Relaxed point defects in ZnAlON (P42/m)

Each is one defect in a periodic cell, named by the atoms that it adds and removes. Nearby atoms may have rearranged, and its site needn't be the most stable one. Unless it was free, the lattice is the bulk crystal's, which may come from another functional.

Be in place of one Al atom (Al15BeN16O16Zn16, charge +1), loosely relaxed in r2SCAN:
64
Lattice="0 7.6647 -6.2846 7.6647 0 -6.2846 -7.6647 0 -6.2846" pbc="T T T"
N -1.827 7.327 -15.752
Al -0.669 5.835 -15.688
Zn 1.696 4.304 -14.227
N 0.351 5.787 -14.137
O 3.157 5.759 -14.095
Al 1.812 6.984 -14.055
Be 0.624 2.04 -12.791
O 1.777 3.181 -12.646
O -1.911 4.56 -12.594
Al -0.629 5.877 -12.566
Zn -3.356 6.132 -12.567
N 5.789 7.243 -12.636
N -1.806 7.345 -12.594
Zn 4.298 5.935 -12.523
N 0.232 1.272 -11.342
Al -1.602 0.521 -11.105
Zn -5.982 4.288 -11.073
O -2.931 1.838 -11.006
Zn -2.271 3.622 -11.003
Zn 1.66 4.307 -11.049
N -7.34 5.737 -10.975
O -4.512 5.834 -11.007
N 0.334 5.795 -10.986
O 3.13 5.808 -10.949
Al -5.929 6.977 -10.861
Al 1.767 7.024 -10.941
Al 0.815 1.697 -9.493
O -5.713 3.145 -9.506
O 1.903 3.144 -9.479
N -1.844 7.354 -9.451
Zn -4.264 1.624 -9.431
Zn 3.446 1.669 -9.389
O -1.92 4.536 -9.394
O 5.719 4.536 -9.395
Al -0.673 5.874 -9.435
Zn -3.408 6.142 -9.369
Zn 4.261 6.067 -9.374
N 2.006 0.287 -9.318
N -0.318 1.859 -7.99
Al -1.777 0.646 -7.895
Al 5.934 0.657 -7.858
N 7.355 1.911 -7.874
Zn -1.686 3.326 -7.858
Zn 6.01 3.358 -7.853
Zn 1.702 4.351 -7.914
N 0.308 5.784 -7.855
O -3.193 1.817 -7.804
O 4.556 1.867 -7.807
O 3.061 6.02 -7.76
Al 1.598 7.127 -7.777
O 1.915 3.148 -6.363
Zn 3.391 1.609 -6.277
Al 0.654 1.814 -6.346
O -1.884 4.458 -6.283
Al -0.666 5.806 -6.281
N 1.858 0.353 -6.229
Zn -4.44 1.835 -6.23
N -6.191 0.505 -5.992
N -0.34 1.913 -4.763
Al -1.771 0.674 -4.746
O -3.173 1.855 -4.741
Zn -1.713 3.367 -4.673
Al 0.65 1.85 -3.176
N 1.833 0.383 -3.091

Be in place of one Al atom (Al15BeN16O16Zn16, charge +3, atomic moments summing to 1.4 μB), loosely relaxed in r2SCAN:
64
Lattice="0 7.6647 -6.2846 7.6647 0 -6.2846 -7.6647 0 -6.2846" pbc="T T T"
Al -0.656 5.836 -15.674
N -1.846 7.307 -15.716
Zn 1.686 4.326 -14.245
N 0.361 5.791 -14.13
O 3.163 5.752 -14.139
Al 1.822 6.979 -14.064
Be 0.695 2.092 -12.909
O 1.847 3.125 -12.652
O -1.898 4.546 -12.602
Al -0.635 5.876 -12.571
Zn 4.312 5.939 -12.576
Zn -3.339 6.103 -12.606
N -1.822 7.341 -12.581
N 5.801 7.261 -12.6
N 0.903 0.746 -11.83
N 0 1.375 -11.117
O -4.53 5.905 -11.058
Al -1.826 0.517 -11.036
O -3.036 1.856 -11.01
Zn -2.265 3.595 -11.029
Zn -5.977 4.276 -11.048
Zn 1.651 4.305 -11.034
N -7.334 5.73 -10.976
N 0.348 5.792 -10.996
O 3.144 5.768 -10.999
Al 1.797 7.003 -11.033
Al -5.953 6.936 -10.771
O -5.73 3.137 -9.479
O 1.889 3.14 -9.482
Al -0.69 5.862 -9.464
Zn 4.331 5.936 -9.456
Zn -4.284 1.677 -9.436
Zn 3.442 1.675 -9.397
O -1.92 4.527 -9.43
O 5.781 4.504 -9.403
Zn -3.39 6.12 -9.405
N -1.84 7.344 -9.437
N 1.962 0.326 -9.313
Al 0.785 1.748 -9.317
Al 1.738 6.826 -8.181
Al -1.776 0.645 -7.866
O -3.141 1.875 -7.876
N -0.331 1.872 -7.886
N 7.38 1.88 -7.856
Zn -1.624 3.368 -7.89
Zn 1.687 4.24 -7.863
N 0.323 5.747 -7.868
O 3.14 5.839 -7.85
Al 5.935 0.642 -7.846
O 4.576 1.869 -7.826
Zn 5.999 3.341 -7.848
N 1.878 0.352 -6.266
Zn 3.375 1.633 -6.324
Al 0.657 1.786 -6.286
Zn -4.09 2.31 -6.287
O 1.914 3.125 -6.308
O -1.879 4.461 -6.289
Al -0.659 5.821 -6.278
Al -1.772 0.66 -4.729
O -3.147 1.882 -4.716
N -0.332 1.877 -4.729
Zn -1.61 3.374 -4.678
N 1.88 0.375 -3.183
Al 0.658 1.823 -3.173

Be in place of one Al atom (Al15BeN16O16Zn16, atomic moments summing to 0.8 μB), loosely relaxed in r2SCAN:
64
Lattice="0 7.6647 -6.2846 7.6647 0 -6.2846 -7.6647 0 -6.2846" pbc="T T T"
Al -0.647 5.873 -15.71
N -1.863 7.317 -15.72
Zn 1.649 4.295 -14.128
N 0.349 5.815 -14.145
O 3.147 5.793 -14.148
Al 1.795 7.027 -14.144
Be 0.62 1.892 -12.591
O 1.777 3.14 -12.579
O -1.848 4.506 -12.573
Al -0.635 5.877 -12.573
Zn -3.354 6.008 -12.577
Zn 4.299 5.974 -12.572
N -1.855 7.315 -12.573
N 5.785 7.294 -12.574
N -0.287 1.827 -11.071
Al -1.753 0.631 -11.022
O -3.114 1.87 -11.002
Zn -1.639 3.332 -11.022
Zn -5.978 4.333 -11.005
Zn 1.645 4.295 -11.029
N -7.326 5.813 -11.002
O -4.525 5.84 -11.015
N 0.348 5.817 -11.002
O 3.146 5.794 -10.998
Al 1.794 7.027 -11.003
Al -5.904 7.055 -10.994
Al 0.651 1.802 -9.455
N 1.871 0.364 -9.421
Zn -4.301 1.695 -9.437
Zn 3.363 1.696 -9.42
O -5.794 3.168 -9.442
O 1.868 3.169 -9.43
O -1.854 4.499 -9.45
O 5.807 4.5 -9.411
Al -0.647 5.873 -9.437
Zn -3.362 5.994 -9.433
Zn 4.304 5.987 -9.43
N -1.862 7.319 -9.427
Al -1.803 0.644 -7.861
N -0.355 1.865 -7.875
O 4.547 1.869 -7.857
Zn -1.696 3.349 -7.864
Zn 1.687 4.332 -7.865
N 0.338 5.812 -7.86
Al 1.756 7.056 -7.868
Al 5.912 0.636 -7.84
N 7.379 1.831 -7.794
O -3.178 1.855 -7.835
Zn 6.038 3.331 -7.842
O 3.136 5.842 -7.85
N -5.858 0.388 -6.287
N 1.866 0.362 -6.289
Zn 3.369 1.688 -6.287
Zn -4.412 1.796 -6.286
Al 0.638 1.805 -6.29
O 1.866 3.166 -6.293
O -1.869 4.499 -6.288
Al -0.654 5.865 -6.289
Al -1.802 0.644 -4.717
O -3.178 1.856 -4.738
N -0.355 1.866 -4.707
Zn -1.697 3.349 -4.711
N 1.87 0.365 -3.157
Al 0.649 1.804 -3.126

Be in place of one Al atom (Al15BeN16O16Zn16, charge +2, atomic moments summing to 0.7 μB), loosely relaxed in r2SCAN:
64
Lattice="0 7.6647 -6.2846 7.6647 0 -6.2846 -7.6647 0 -6.2846" pbc="T T T"
N -1.827 7.335 -15.75
Al -0.674 5.838 -15.682
Zn 1.667 4.307 -14.243
O 3.154 5.739 -14.093
N 0.349 5.793 -14.135
Al 1.819 6.976 -14.045
Be 0.607 2.031 -12.838
O 1.803 3.123 -12.66
O -1.915 4.566 -12.6
Al -0.638 5.884 -12.569
Zn -3.349 6.133 -12.567
N 5.791 7.256 -12.626
N -1.813 7.358 -12.597
Zn 4.299 5.94 -12.525
N 0.22 1.268 -11.361
Al -1.692 0.537 -11.088
Zn -5.987 4.255 -11.084
O -2.963 1.857 -11.017
Zn -2.287 3.638 -11.01
Zn 1.642 4.306 -11.049
N -7.342 5.707 -10.969
O -4.499 5.815 -11.004
N 0.336 5.798 -10.994
O 3.131 5.791 -10.951
Al 1.778 7.018 -10.959
Al -5.914 6.901 -10.791
Zn -4.277 1.646 -9.451
Al 0.799 1.678 -9.456
O -5.718 3.143 -9.5
O 1.873 3.128 -9.503
N -1.847 7.359 -9.457
Zn 3.436 1.671 -9.403
O -1.906 4.541 -9.404
O 5.716 4.544 -9.393
Al -0.675 5.885 -9.446
Zn 4.269 6.049 -9.379
Zn -3.39 6.12 -9.354
N 2 0.282 -9.312
N -0.307 1.851 -7.971
Al -1.768 0.654 -7.894
Al 5.926 0.659 -7.865
O -3.144 1.872 -7.872
N 7.346 1.912 -7.891
Zn -1.605 3.355 -7.881
Zn 5.989 3.36 -7.854
Zn 1.695 4.332 -7.924
N 0.307 5.789 -7.852
Al 1.62 7.083 -7.872
O 4.553 1.87 -7.827
O 3.066 6.015 -7.76
O 1.916 3.143 -6.377
Zn 3.382 1.623 -6.309
Al 0.663 1.801 -6.34
Zn -4.173 2.242 -6.295
O -1.888 4.454 -6.286
Al -0.672 5.81 -6.274
N 1.871 0.35 -6.233
N -6.466 0.495 -5.816
N -0.33 1.908 -4.766
Al -1.768 0.68 -4.748
O -3.157 1.885 -4.734
Zn -1.641 3.389 -4.657
Al 0.648 1.849 -3.184
N 1.841 0.39 -3.115

Be in place of one Al atom (Al31BeN32O32Zn32, charge -1), relaxed in r2SCAN:
128
Lattice="7.6647 7.6647 -6.2846 7.6647 -7.6647 -6.2846 -7.6647 7.6647 -6.2846" pbc="T T T"
N 8.013 5.795 -17.28
Al 5.92 8.316 -17.304
O 5.799 4.51 -15.708
Al 7.025 5.871 -15.711
Zn 4.312 5.994 -15.71
N 5.81 7.315 -15.72
Zn 5.966 3.345 -14.137
Zn 9.352 4.312 -14.141
O 3.149 5.793 -14.14
N 8.018 5.801 -14.139
Al 5.88 8.304 -14.147
O 4.511 9.52 -14.141
N 1.805 0.374 -12.569
N 9.524 0.35 -12.569
Zn 3.255 1.698 -12.569
Zn 11.035 1.668 -12.569
Be 0.644 1.777 -12.569
Al 8.304 1.791 -12.569
O 1.805 3.105 -12.569
O 9.529 3.148 -12.569
O 5.803 4.513 -12.569
Al 7.026 5.871 -12.569
Zn 4.309 5.984 -12.569
N 5.807 7.314 -12.569
N 1.857 8.01 -12.569
Zn 3.353 9.337 -12.569
Al 0.64 9.455 -12.569
O 1.863 10.814 -12.569
N -0.304 1.845 -11.06
O 3.141 -1.851 -10.997
N 8.012 -1.864 -10.998
O 10.813 -1.864 -10.997
Al 1.768 -0.608 -11.02
Al 9.452 -0.643 -10.999
Al 5.86 0.642 -11.003
O 4.503 1.862 -11.013
N 7.31 1.858 -10.998
O 12.193 1.855 -11.002
Zn -1.596 3.334 -11.026
Zn 5.966 3.345 -11.001
Zn 1.639 4.263 -11.041
Zn 9.352 4.312 -10.998
N 0.349 5.803 -10.998
O 3.149 5.793 -10.999
N 8.018 5.801 -10.999
Al 1.794 7.012 -10.997
Al -1.796 8.305 -10.995
Al 5.88 8.304 -10.991
N -0.353 9.523 -10.997
O 4.511 9.52 -10.997
Zn -1.684 11.018 -10.996
Zn 1.69 11.985 -10.998
Al 0.636 1.791 -9.47
O 5.803 -3.157 -9.411
Al 7.02 -1.796 -9.425
Zn 4.308 -1.684 -9.43
N 5.8 -0.352 -9.43
N 9.526 0.349 -9.427
N 1.863 0.351 -9.425
Zn 3.346 1.687 -9.44
Zn 11.03 1.671 -9.442
Al 8.306 1.791 -9.428
O 9.531 3.148 -9.427
O 1.864 3.154 -9.427
O -1.862 4.508 -9.443
O 5.799 4.51 -9.431
Al -0.644 5.869 -9.428
Al 7.025 5.871 -9.427
Zn -3.357 5.981 -9.424
Zn 4.312 5.994 -9.429
N -1.865 7.313 -9.424
N 5.81 7.315 -9.418
N 1.861 8.013 -9.427
Zn 3.365 9.336 -9.411
Al 0.641 9.455 -9.426
O 1.866 10.813 -9.427
O 3.15 -1.86 -7.854
N 8.014 -1.862 -7.856
Al 9.458 -0.653 -7.857
Al 1.789 -0.635 -7.858
Al 5.869 0.64 -7.858
N -0.347 1.863 -7.869
O 4.509 1.862 -7.858
N 7.312 1.859 -7.857
Zn -1.682 3.352 -7.868
Zn 5.98 3.353 -7.858
Zn 1.679 4.307 -7.866
Zn 9.355 4.32 -7.857
O -4.523 5.813 -7.857
N 0.347 5.801 -7.856
O 3.148 5.801 -7.858
N 8.013 5.795 -7.859
Al 1.788 7.021 -7.855
Al -1.804 8.307 -7.85
N -0.355 9.523 -7.856
O 4.528 9.52 -7.851
N 7.361 -5.819 -7.794
Zn 6.069 -4.331 -7.828
Zn 9.304 -3.401 -7.814
Al 5.92 8.316 -7.834
O -3.161 9.527 -7.84
O 5.8 -3.14 -6.285
Al 7.023 -1.787 -6.285
Zn 4.315 -1.692 -6.285
N 5.799 -0.347 -6.285
N 1.856 0.354 -6.285
Zn 3.347 1.681 -6.284
Al 0.633 1.796 -6.285
O 1.86 3.155 -6.285
O -1.87 4.506 -6.285
O 5.803 4.505 -6.284
Al -0.647 5.865 -6.285
Al 7.027 5.875 -6.285
Zn -3.37 5.999 -6.285
Zn 4.31 5.989 -6.285
N -1.861 7.307 -6.285
N 5.793 7.295 -6.285
O 3.15 -1.86 -4.715
Al 1.789 -0.635 -4.711
N -0.347 1.863 -4.701
O 4.509 1.862 -4.71
Zn -1.682 3.352 -4.701
Zn 1.679 4.307 -4.703
N 1.863 0.35 -3.145
Zn 3.346 1.687 -3.128
Al 0.636 1.791 -3.099
O 1.865 3.154 -3.142
Al 1.768 -0.608 -1.55
